Relaxed structures from a DFT study of InMe3 adsorbed on amorphous SiO2 with 4.1 Si-CH3 per nm²

They can include metastable forms and reference structures, such as a clean host or a free molecule. Learned potentials proposed many of the starting structures, and made any amorphous part.

A slab (C9H33InO54Si29), relaxed in r2SCAN+rVV10 with the first 34 atoms held:
126
Lattice="12.0481 0 0 -0.1842 12.0409 0 0 0 32" pbc="T T F"
H 6.495 8.504 5
H 1.397 2.37 5.221
H 5.891 4.253 5.189
H 11.44 11.547 5.236
O 0.269 11.591 5.618
O 0.771 2.226 5.933
O 8.161 3.645 6.092
H 10.633 4.226 6.212
Si 6.606 3.958 6.436
Si 6.571 8.685 6.449
Si 0.771 0.764 6.654
O 7.192 10.182 6.744
H 2.94 4.14 6.884
Si 9.444 3.98 7.027
O 5.941 2.668 7.147
O 7.549 7.546 7.092
O 5.076 8.57 7.086
O 2.237 0.405 7.21
O 6.488 5.182 7.481
O 9.145 0.083 7.704
O 11.695 0.874 7.784
O 9.067 5.368 7.81
O 3.884 10.753 7.875
O 9.703 2.679 7.951
Si 7.654 6.183 7.968
Si 7.948 10.878 8
Si 3.326 0.06 8.346
Si 10.2 1.178 8.301
Si 4.285 9.267 8.312
O 8.806 9.659 8.647
O 2.967 8.441 8.835
O 6.863 11.426 9.101
O 5.329 9.28 9.562
O 2.308 11.819 9.685
Si 2.993 4.305 8.335
O 2.988 5.9 8.477
O 4.469 1.164 8.659
Si 5.355 2.519 8.665
O 4.362 3.743 8.985
O 1.773 3.632 9.17
O 7.34 6.452 9.53
Si 2.848 7.03 9.593
O 6.512 2.623 9.812
O 10.334 1.088 9.902
Si 9.227 9.49 10.204
O 1.422 6.816 10.339
O 10.7 10.067 10.443
O 11.707 3.272 10.59
O 4.149 7.026 10.579
Si 1.278 3.344 10.689
O 9.054 7.977 10.714
Si 7.101 11.453 10.71
O 9.012 3.139 10.826
Si 10.437 2.333 10.939
Si 4.992 8.388 10.91
Si 7.565 2.406 11.028
Si 7.719 7.085 10.966
Si 2.034 0.327 11.131
O 7.915 0.837 11.065
O 8.198 10.352 11.092
O 1.976 1.959 11.211
O 0.358 11.849 11.384
O 6.432 7.954 11.508
O 1.661 4.598 11.681
O 5.88 11.214 11.747
Si 1.178 6.16 11.811
O 3.988 9.248 11.846
Si 11.454 10.613 11.763
O 8.08 5.999 12.082
O 0.312 9.348 12.202
O 2.835 11.684 12.233
O 10.73 1.77 12.411
O 7.035 2.718 12.535
O 11.734 6.204 12.457
O 1.965 7.214 12.791
Si 3.387 10.312 12.903
O 10.41 11.201 12.873
H 10.393 4.308 13.189
H 8.903 3.455 13.303
Si 1.164 8.551 13.326
Si 6.018 11.182 13.402
Si 10.306 0.659 13.516
Si 8.579 5.853 13.641
H 7.112 9.058 13.642
H 8.326 10.325 13.681
O 8.738 0.967 13.837
C 9.471 4.242 13.767
O 2.265 9.607 13.832
O 6.198 0.659 13.93
Si 7.331 1.809 13.896
Si 11.341 6.645 14.021
O 9.75 6.958 14.014
C 7.327 10.06 14.016
O 4.572 10.638 13.953
O 0.084 8.037 14.406
H 6.296 5.479 14.475
H 6.774 7.165 14.639
C 7.125 6.136 14.741
H 9.725 3.959 14.786
H 0.317 0.713 14.851
H -0.066 4.381 14.864
C 11.298 0.84 15.047
H 4.219 7.792 15.147
H 7.308 10.036 15.107
C -0.073 5.403 15.238
H 11.149 1.822 15.499
C 7.097 2.751 15.454
H 6.072 3.126 15.489
H 0.954 5.678 15.489
H 2.68 0.209 15.61
H 7.772 3.581 15.623
H 11.012 0.086 15.783
H 7.366 5.978 15.794
H 11.4 5.425 16.167
C 3.9 8.058 16.158
H 7.209 2.043 16.279
H 2.858 7.755 16.272
H 1.45 10.987 16.284
In 4.096 10.208 16.434
C 2.378 11.538 16.431
H 6.356 11.8 16.52
H 4.51 7.494 16.865
C 5.96 11.051 17.208
H 2.493 0.07 17.358
H 6.727 10.296 17.386
H 5.75 11.555 18.154

A slab (C9H33InO54Si29), relaxed in r2SCAN+rVV10 with the first 34 atoms held:
126
Lattice="12.0481 0 0 -0.1842 12.0409 0 0 0 32" pbc="T T F"
H 6.495 8.504 5
H 1.397 2.37 5.221
H 5.891 4.253 5.189
H 11.44 11.547 5.236
O 0.269 11.591 5.618
O 0.771 2.226 5.933
O 8.161 3.645 6.092
H 10.633 4.226 6.212
Si 6.606 3.958 6.436
Si 6.571 8.685 6.449
Si 0.771 0.764 6.654
O 7.192 10.182 6.744
H 2.94 4.14 6.884
Si 9.444 3.98 7.027
O 5.941 2.668 7.147
O 7.549 7.546 7.092
O 5.076 8.57 7.086
O 2.237 0.405 7.21
O 6.488 5.182 7.481
O 9.145 0.083 7.704
O 11.695 0.874 7.784
O 9.067 5.368 7.81
O 3.884 10.753 7.875
O 9.703 2.679 7.951
Si 7.654 6.183 7.968
Si 7.948 10.878 8
Si 3.326 0.06 8.346
Si 10.2 1.178 8.301
Si 4.285 9.267 8.312
O 8.806 9.659 8.647
O 2.967 8.441 8.835
O 6.863 11.426 9.101
O 5.329 9.28 9.562
O 2.308 11.819 9.685
Si 2.993 4.305 8.335
O 2.987 5.9 8.477
O 4.469 1.164 8.659
Si 5.355 2.519 8.665
O 4.362 3.743 8.985
O 1.773 3.632 9.17
O 7.34 6.452 9.53
Si 2.848 7.03 9.593
O 6.512 2.623 9.812
O 10.334 1.088 9.902
Si 9.227 9.49 10.204
O 1.422 6.816 10.34
O 10.7 10.067 10.443
O 11.707 3.272 10.59
O 4.149 7.026 10.578
Si 1.278 3.344 10.689
O 9.054 7.977 10.714
Si 7.101 11.453 10.71
O 9.012 3.139 10.826
Si 10.437 2.333 10.939
Si 4.992 8.388 10.91
Si 7.565 2.406 11.028
Si 7.719 7.085 10.966
Si 2.034 0.327 11.131
O 7.915 0.837 11.065
O 8.198 10.352 11.092
O 1.976 1.959 11.211
O 0.358 11.848 11.384
O 6.432 7.954 11.508
O 1.661 4.598 11.681
O 5.88 11.213 11.747
Si 1.177 6.16 11.812
O 3.988 9.247 11.846
Si 11.454 10.613 11.763
O 8.081 5.999 12.082
O 0.311 9.347 12.203
O 2.835 11.684 12.233
O 10.73 1.77 12.411
O 7.034 2.718 12.535
O 11.733 6.204 12.457
O 1.965 7.214 12.791
Si 3.387 10.312 12.903
O 10.41 11.202 12.873
H 10.393 4.308 13.191
H 8.903 3.456 13.303
Si 1.164 8.551 13.326
Si 6.019 11.181 13.402
Si 10.306 0.66 13.516
Si 8.579 5.853 13.641
H 7.111 9.057 13.646
H 8.326 10.323 13.677
O 8.737 0.967 13.836
C 9.47 4.243 13.768
O 2.265 9.607 13.832
O 6.197 0.658 13.929
Si 7.33 1.809 13.895
Si 11.341 6.645 14.021
O 9.749 6.959 14.014
C 7.328 10.06 14.017
O 4.573 10.637 13.953
O 0.085 8.036 14.406
H 6.295 5.479 14.474
H 6.772 7.166 14.636
C 7.124 6.137 14.74
H 9.723 3.959 14.788
H 0.317 0.718 14.85
H -0.066 4.381 14.864
C 11.298 0.841 15.047
H 4.215 7.788 15.148
H 7.312 10.04 15.108
C -0.074 5.403 15.239
H 11.146 1.822 15.501
C 7.095 2.75 15.454
H 6.067 3.119 15.49
H 0.952 5.679 15.49
H 2.691 0.214 15.603
H 7.764 3.586 15.62
H 11.014 0.084 15.782
H 7.365 5.982 15.793
H 11.398 5.424 16.166
C 3.892 8.057 16.157
H 7.213 2.044 16.28
H 2.847 7.757 16.265
H 1.454 11.002 16.284
In 4.096 10.206 16.433
C 2.386 11.547 16.428
H 6.36 11.792 16.53
H 4.495 7.49 16.868
C 5.962 11.038 17.21
H 2.507 0.083 17.352
H 6.728 10.28 17.381
H 5.754 11.533 18.162

A slab (C9H33InO54Si29), relaxed in r2SCAN+rVV10 with the first 34 atoms held:
126
Lattice="12.0481 0 0 -0.1842 12.0409 0 0 0 32" pbc="T T F"
H 6.495 8.504 5
H 1.397 2.37 5.221
H 5.891 4.253 5.189
H 11.44 11.547 5.236
O 0.269 11.591 5.618
O 0.771 2.226 5.933
O 8.161 3.645 6.092
H 10.633 4.226 6.212
Si 6.606 3.958 6.436
Si 6.571 8.685 6.449
Si 0.771 0.764 6.654
O 7.192 10.182 6.744
H 2.94 4.14 6.884
Si 9.444 3.98 7.027
O 5.941 2.668 7.147
O 7.549 7.546 7.092
O 5.076 8.57 7.086
O 2.237 0.405 7.21
O 6.488 5.182 7.481
O 9.145 0.083 7.704
O 11.695 0.874 7.784
O 9.067 5.368 7.81
O 3.884 10.753 7.875
O 9.703 2.679 7.951
Si 7.654 6.183 7.968
Si 7.948 10.878 8
Si 3.326 0.06 8.346
Si 10.2 1.178 8.301
Si 4.285 9.267 8.312
O 8.806 9.659 8.647
O 2.967 8.441 8.835
O 6.863 11.426 9.101
O 5.329 9.28 9.562
O 2.308 11.819 9.685
Si 2.994 4.305 8.335
O 2.988 5.9 8.477
O 4.469 1.164 8.659
Si 5.355 2.519 8.666
O 4.363 3.743 8.985
O 1.773 3.632 9.17
O 7.34 6.452 9.53
Si 2.848 7.029 9.593
O 6.511 2.623 9.813
O 10.335 1.088 9.902
Si 9.226 9.489 10.204
O 1.422 6.816 10.339
O 10.699 10.067 10.442
O 11.707 3.272 10.59
O 4.149 7.026 10.578
Si 1.278 3.344 10.688
O 9.054 7.977 10.714
Si 7.101 11.452 10.71
O 9.012 3.138 10.826
Si 10.437 2.333 10.939
Si 4.992 8.387 10.909
Si 7.565 2.405 11.029
Si 7.719 7.085 10.966
Si 2.034 0.326 11.131
O 7.916 0.836 11.065
O 8.197 10.351 11.092
O 1.976 1.958 11.211
O 0.358 11.847 11.384
O 6.432 7.953 11.508
O 1.662 4.597 11.68
O 5.879 11.214 11.748
Si 1.178 6.159 11.81
O 3.988 9.247 11.845
Si 11.454 10.612 11.763
O 8.081 5.998 12.082
O 0.31 9.346 12.201
O 2.836 11.684 12.233
O 10.73 1.769 12.411
O 7.036 2.716 12.536
O 11.734 6.203 12.456
O 1.965 7.213 12.79
Si 3.387 10.312 12.902
O 10.41 11.2 12.873
H 10.394 4.307 13.188
H 8.906 3.453 13.304
Si 1.164 8.55 13.325
Si 6.018 11.181 13.404
Si 10.308 0.659 13.516
Si 8.579 5.851 13.64
H 7.114 9.056 13.641
H 8.325 10.324 13.681
O 8.739 0.965 13.838
C 9.472 4.241 13.767
O 2.264 9.607 13.83
O 6.2 0.657 13.932
Si 7.333 1.807 13.897
Si 11.341 6.644 14.02
O 9.75 6.957 14.013
C 7.327 10.058 14.017
O 4.571 10.637 13.954
O 0.085 8.035 14.405
H 6.295 5.483 14.473
H 6.781 7.166 14.644
C 7.127 6.135 14.742
H 0.321 0.712 14.848
H 9.727 3.959 14.786
H 11.977 4.379 14.866
C 11.302 0.839 15.045
H 4.22 7.768 15.104
H 7.307 10.034 15.107
C -0.072 5.402 15.237
H 11.154 1.821 15.498
C 7.099 2.749 15.455
H 6.075 3.13 15.485
H 0.957 5.675 15.481
H 7.777 3.577 15.625
H 2.666 0.179 15.653
H 11.017 0.084 15.782
H 7.368 5.973 15.794
C 3.907 8.018 16.121
H 11.406 5.43 16.169
H 2.867 7.707 16.237
H 7.204 2.042 16.281
H 1.439 10.937 16.292
In 4.09 10.165 16.429
C 2.366 11.486 16.455
H 6.334 11.778 16.541
H 4.526 7.448 16.816
C 5.948 11.01 17.213
H 6.724 10.262 17.375
H 2.294 12.033 17.396
H 5.734 11.492 18.17

A slab (C9H33InO54Si29), relaxed in r2SCAN+rVV10 with the first 34 atoms held:
126
Lattice="12.0481 0 0 -0.1842 12.0409 0 0 0 32" pbc="T T F"
H 6.495 8.504 5
H 1.397 2.37 5.221
H 5.891 4.253 5.189
H 11.44 11.547 5.236
O 0.269 11.591 5.618
O 0.771 2.226 5.933
O 8.161 3.645 6.092
H 10.633 4.226 6.212
Si 6.606 3.958 6.436
Si 6.571 8.685 6.449
Si 0.771 0.764 6.654
O 7.192 10.182 6.744
H 2.94 4.14 6.884
Si 9.444 3.98 7.027
O 5.941 2.668 7.147
O 7.549 7.546 7.092
O 5.076 8.57 7.086
O 2.237 0.405 7.21
O 6.488 5.182 7.481
O 9.145 0.083 7.704
O 11.695 0.874 7.784
O 9.067 5.368 7.81
O 3.884 10.753 7.875
O 9.703 2.679 7.951
Si 7.654 6.183 7.968
Si 7.948 10.878 8
Si 3.326 0.06 8.346
Si 10.2 1.178 8.301
Si 4.285 9.267 8.312
O 8.806 9.659 8.647
O 2.967 8.441 8.835
O 6.863 11.426 9.101
O 5.329 9.28 9.562
O 2.308 11.819 9.685
Si 2.994 4.305 8.335
O 2.988 5.9 8.477
O 4.469 1.164 8.659
Si 5.355 2.519 8.666
O 4.362 3.743 8.985
O 1.773 3.632 9.17
O 7.34 6.452 9.53
Si 2.848 7.029 9.593
O 6.512 2.623 9.813
O 10.334 1.088 9.902
Si 9.227 9.489 10.204
O 1.422 6.816 10.339
O 10.7 10.066 10.442
O 11.707 3.272 10.59
O 4.149 7.026 10.578
Si 1.278 3.344 10.688
O 9.054 7.977 10.714
Si 7.101 11.452 10.71
O 9.012 3.138 10.827
Si 10.437 2.333 10.939
Si 4.992 8.388 10.909
Si 7.565 2.405 11.028
Si 7.719 7.085 10.966
Si 2.034 0.326 11.131
O 7.915 0.837 11.065
O 8.198 10.351 11.092
O 1.976 1.958 11.211
O 0.358 11.848 11.384
O 6.432 7.953 11.508
O 1.661 4.598 11.681
O 5.88 11.213 11.747
Si 1.178 6.159 11.811
O 3.988 9.247 11.846
Si 11.454 10.612 11.763
O 8.081 5.999 12.082
O 0.311 9.346 12.202
O 2.835 11.684 12.233
O 10.731 1.77 12.411
O 7.035 2.717 12.535
O 11.734 6.204 12.456
O 1.965 7.213 12.79
Si 3.387 10.312 12.903
O 10.41 11.2 12.873
H 10.393 4.307 13.19
H 8.903 3.455 13.303
Si 1.164 8.55 13.325
Si 6.019 11.18 13.403
Si 10.307 0.659 13.516
Si 8.579 5.852 13.641
H 7.112 9.056 13.642
H 8.326 10.322 13.678
O 8.739 0.966 13.837
C 9.471 4.242 13.767
O 2.265 9.607 13.831
O 6.199 0.657 13.931
Si 7.332 1.808 13.896
Si 11.341 6.644 14.021
O 9.75 6.958 14.014
C 7.328 10.058 14.016
O 4.572 10.637 13.953
O 0.085 8.036 14.406
H 6.296 5.478 14.475
H 6.774 7.165 14.638
C 7.125 6.136 14.741
H 0.319 0.71 14.847
H 9.725 3.958 14.787
H -0.066 4.38 14.862
C 11.301 0.837 15.045
H 4.223 7.779 15.111
H 7.31 10.035 15.106
C -0.073 5.401 15.237
H 11.155 1.82 15.498
C 7.097 2.749 15.455
H 6.07 3.12 15.491
H 0.954 5.677 15.488
H 2.679 0.187 15.636
H 7.768 3.583 15.621
H 11.016 0.083 15.782
H 7.366 5.979 15.794
C 3.912 8.03 16.128
H 11.4 5.423 16.166
H 2.872 7.72 16.246
H 7.213 2.042 16.28
H 1.451 10.956 16.295
In 4.1 10.178 16.43
C 2.38 11.505 16.448
H 6.35 11.782 16.535
H 4.531 7.46 16.822
C 5.961 11.019 17.211
H 2.496 0.024 17.383
H 6.734 10.267 17.375
H 5.75 11.505 18.166

A slab (C9H33InO54Si29), relaxed in r2SCAN+rVV10 with the first 34 atoms held:
126
Lattice="12.0481 0 0 -0.1842 12.0409 0 0 0 32" pbc="T T F"
H 6.495 8.504 5
H 1.397 2.37 5.221
H 5.891 4.253 5.189
H 11.44 11.547 5.236
O 0.269 11.591 5.618
O 0.771 2.226 5.933
O 8.161 3.645 6.092
H 10.633 4.226 6.212
Si 6.606 3.958 6.436
Si 6.571 8.685 6.449
Si 0.771 0.764 6.654
O 7.192 10.182 6.744
H 2.94 4.14 6.884
Si 9.444 3.98 7.027
O 5.941 2.668 7.147
O 7.549 7.546 7.092
O 5.076 8.57 7.086
O 2.237 0.405 7.21
O 6.488 5.182 7.481
O 9.145 0.083 7.704
O 11.695 0.874 7.784
O 9.067 5.368 7.81
O 3.884 10.753 7.875
O 9.703 2.679 7.951
Si 7.654 6.183 7.968
Si 7.948 10.878 8
Si 3.326 0.06 8.346
Si 10.2 1.178 8.301
Si 4.285 9.267 8.312
O 8.806 9.659 8.647
O 2.967 8.441 8.835
O 6.863 11.426 9.101
O 5.329 9.28 9.562
O 2.308 11.819 9.685
Si 2.948 4.283 8.35
O 2.986 5.878 8.507
Si 5.344 2.516 8.647
O 4.478 1.148 8.659
O 4.307 3.698 9.002
O 1.697 3.624 9.178
O 7.34 6.462 9.528
Si 2.862 7.031 9.602
O 6.571 2.648 9.69
O 10.266 1.061 9.905
Si 9.234 9.506 10.209
O 1.445 6.806 10.36
O 10.758 9.941 10.447
O 4.153 7.054 10.597
Si 1.24 3.296 10.708
O 9.012 8.012 10.749
Si 7.123 11.522 10.707
O 11.677 3.131 10.759
O 8.993 3.141 10.917
Si 5.002 8.414 10.93
Si 10.351 2.226 11.034
Si 7.489 2.504 11.019
Si 7.705 7.081 10.974
Si 2.017 0.299 11.119
O 8.296 10.487 11.08
O 7.809 0.932 11.155
O 1.988 1.928 11.207
O 0.322 11.836 11.282
O 6.437 7.966 11.525
O 1.657 4.551 11.681
Si 11.607 10.478 11.702
O 5.889 11.226 11.711
Si 1.198 6.116 11.81
O 4.041 9.266 11.915
O 0.619 9.301 12.033
O 8.064 5.968 12.064
O 6.698 3.032 12.315
O 2.758 11.642 12.25
O 11.735 6.181 12.4
O 10.465 1.544 12.485
H 3.799 2.253 12.658
O 2.015 7.106 12.836
Si 3.429 10.34 12.964
O 10.714 10.959 12.976
H 10.205 4.092 13.31
Si 1.276 8.506 13.29
Si 6.037 11.356 13.36
Si 10.89 0.449 13.618
H 1.214 1.255 13.62
C 4.198 2.66 13.585
H 8.645 3.339 13.617
H 3.942 3.722 13.612
Si 8.513 5.817 13.638
Si 6.019 2.442 13.704
H 7.088 9.223 13.659
H 8.334 10.452 13.68
O 6.449 0.851 13.776
C 9.289 4.16 13.899
Si 11.33 6.652 13.942
O 2.36 9.536 13.901
O 4.587 10.881 13.938
O 9.734 6.894 13.966
C 7.324 10.226 14.017
C 0.496 0.88 14.348
O 0.059 8.074 14.265
H 3.69 2.168 14.418
H 6.211 5.649 14.469
H 8.612 0.607 14.573
H 6.819 7.311 14.585
C 7.08 6.259 14.713
H 0.944 0.017 14.848
H 11.857 4.403 14.873
C 9.625 0.575 14.978
O 6.633 3.131 15.008
H 9.55 4.044 14.953
H 0.368 1.664 15.1
H 7.303 10.213 15.109
C -0.069 5.44 15.183
H 0.998 5.627 15.327
H 9.846 1.519 15.49
H 9.518 11.799 15.698
H 7.311 6.095 15.767
H 11.489 5.569 16.15
H 5.65 0.16 16.388
In 7.424 2.197 16.644
C 6.388 0.391 17.154
H 8.655 4.549 17.184
H 6.913 11.608 17.234
H 9.852 3.247 17.314
C 8.83 3.541 17.558
H 5.889 0.506 18.117
H 8.721 3.533 18.642

A slab (C9H33InO54Si29), relaxed in r2SCAN+rVV10 with the first 34 atoms held:
126
Lattice="12.0481 0 0 -0.1842 12.0409 0 0 0 32" pbc="T T F"
H 6.495 8.504 5
H 1.397 2.37 5.221
H 5.891 4.253 5.189
H 11.44 11.547 5.236
O 0.269 11.591 5.618
O 0.771 2.226 5.933
O 8.161 3.645 6.092
H 10.633 4.226 6.212
Si 6.606 3.958 6.436
Si 6.571 8.685 6.449
Si 0.771 0.764 6.654
O 7.192 10.182 6.744
H 2.94 4.14 6.884
Si 9.444 3.98 7.027
O 5.941 2.668 7.147
O 7.549 7.546 7.092
O 5.076 8.57 7.086
O 2.237 0.405 7.21
O 6.488 5.182 7.481
O 9.145 0.083 7.704
O 11.695 0.874 7.784
O 9.067 5.368 7.81
O 3.884 10.753 7.875
O 9.703 2.679 7.951
Si 7.654 6.183 7.968
Si 7.948 10.878 8
Si 3.326 0.06 8.346
Si 10.2 1.178 8.301
Si 4.285 9.267 8.312
O 8.806 9.659 8.647
O 2.967 8.441 8.835
O 6.863 11.426 9.101
O 5.329 9.28 9.562
O 2.308 11.819 9.685
Si 2.913 4.277 8.33
O 4.44 1.186 8.649
Si 5.3 2.551 8.637
O 2.697 5.839 8.634
O 1.75 3.368 9.005
O 4.327 3.793 8.956
O 7.379 6.42 9.546
Si 2.913 7.045 9.669
O 6.462 2.639 9.758
O 10.275 1.104 9.915
Si 9.201 9.514 10.226
O 11.66 3.268 10.438
O 4.371 6.948 10.393
Si 1.235 3.215 10.537
O 10.645 10.083 10.632
O 8.92 3.209 10.732
O 9.087 7.985 10.682
Si 7.062 11.486 10.711
O 1.752 7.007 10.786
Si 10.355 2.428 10.863
Si 5.076 8.334 10.874
Si 7.494 2.455 10.973
Si 7.781 7.076 10.965
Si 1.962 0.235 11.131
O 7.852 0.886 11.096
O 8.133 10.356 11.093
O 1.879 1.861 11.186
O 1.737 4.444 11.436
O 6.509 7.951 11.517
O 0.278 11.814 11.46
O 5.803 11.267 11.701
O 4.025 9.105 11.818
Si 1.616 5.96 12.038
Si 11.2 10.796 11.974
O 8.2 6.054 12.127
O 2.746 11.529 12.196
O 10.589 2.06 12.409
O 6.873 2.856 12.423
O 0.12 6.152 12.656
Si 3.341 10.152 12.841
O 10.083 11.589 12.851
O 11.798 9.684 12.964
O 2.727 6.181 13.148
H 8.69 3.664 13.394
Si 5.859 11.281 13.36
Si 10.071 1.016 13.529
H 3.719 2.645 13.49
H 10.318 4.197 13.583
H 7.149 9.292 13.632
Si 8.734 6.041 13.681
O 2.228 9.354 13.661
O 5.981 0.786 13.84
Si 7.047 1.999 13.823
H 8.237 10.661 13.773
O 8.515 1.29 13.9
H 2.012 2.866 13.869
O 10.046 6.988 13.948
O 4.483 10.61 13.884
C 9.312 4.325 13.979
C 7.249 10.299 14.039
Si 11.618 6.586 14.122
Si 0.717 9.357 14.222
C 3.022 2.963 14.267
H 6.389 6.327 14.421
In 3.357 5.03 14.709
O 0.344 7.872 14.731
C 7.371 6.625 14.795
H 0.083 1.234 14.852
H 0.053 4.266 14.947
H 7.375 7.712 14.874
H 9.304 4.021 15.024
C 11.061 1.28 15.056
H 3.145 2.326 15.141
H 6.791 4.116 15.104
H 7.159 10.246 15.127
C 6.655 3.053 15.286
H 10.838 2.274 15.447
C -0.077 5.257 15.383
H 0.981 11.481 15.462
H 5.617 2.873 15.57
H 4.285 7.377 15.59
C 0.603 10.481 15.672
H 10.827 0.556 15.836
H 7.491 6.228 15.806
H 0.84 5.534 15.915
H 7.282 2.775 16.136
H 11.192 5.185 16.146
C 4.005 6.48 16.141
H 11.632 10.56 16.051
H 1.223 10.055 16.465
H 4.838 6.134 16.749
H 3.161 6.718 16.791

The free adsorbate (C3H9In), relaxed in r2SCAN+rVV10:
13
C3H9In
In -0.011 -0.02 0.003
C 1.898 0.815 0.61
H 1.831 1.173 1.639
H 2.154 1.67 -0.017
H 2.7 0.081 0.551
C -0.188 -2.138 -0.424
H -1.224 -2.472 -0.383
H 0.407 -2.727 0.275
H 0.193 -2.334 -1.429
C -1.72 1.303 -0.182
H -2.633 0.758 -0.42
H -1.871 1.854 0.748
H -1.536 2.037 -0.969
